Relaxed structures from a DFT study of the gas-phase reaction Si(CH3)3(OCH3) + cyclo[CH2SiH2CH2SiH2] → Si(CH3)3(CH2SiH2CH2SiH2OCH3); second reactant: a molecular model of a carbosilane ring of two Si, surface modeled: a low-k organosilicate

They can include metastable forms and fragments. Learned potentials proposed many of the starting structures.

A free molecule (6 C, 20 H, 1 O and 3 Si atoms, singlet), relaxed in ωB97X-D3(BJ):
30
pbc="F F F"
C -3.171 -1.057 -0.393
H -3.451 -0.047 -0.728
H -3.73 -1.793 -0.998
H -3.473 -1.172 0.664
O -1.773 -1.213 -0.549
Si -1.03 -2.641 -0.17
H -1.318 -2.984 1.254
H -1.609 -3.727 -1.012
C 0.784 -2.413 -0.453
H 1.264 -3.406 -0.473
H 0.924 -1.959 -1.446
Si 1.62 -1.385 0.874
H 2.975 -0.972 0.408
H 1.817 -2.273 2.057
C 0.622 0.113 1.345
H -0.423 -0.199 1.504
H 0.997 0.497 2.308
Si 0.666 1.525 0.108
C -0.873 2.573 0.322
H -0.868 3.439 -0.358
H -0.957 2.952 1.353
H -1.774 1.976 0.106
C 0.744 0.917 -1.662
H 1.663 0.34 -1.854
H 0.744 1.776 -2.352
H -0.124 0.284 -1.9
C 2.195 2.551 0.457
H 3.106 1.937 0.374
H 2.286 3.386 -0.257
H 2.168 2.977 1.473
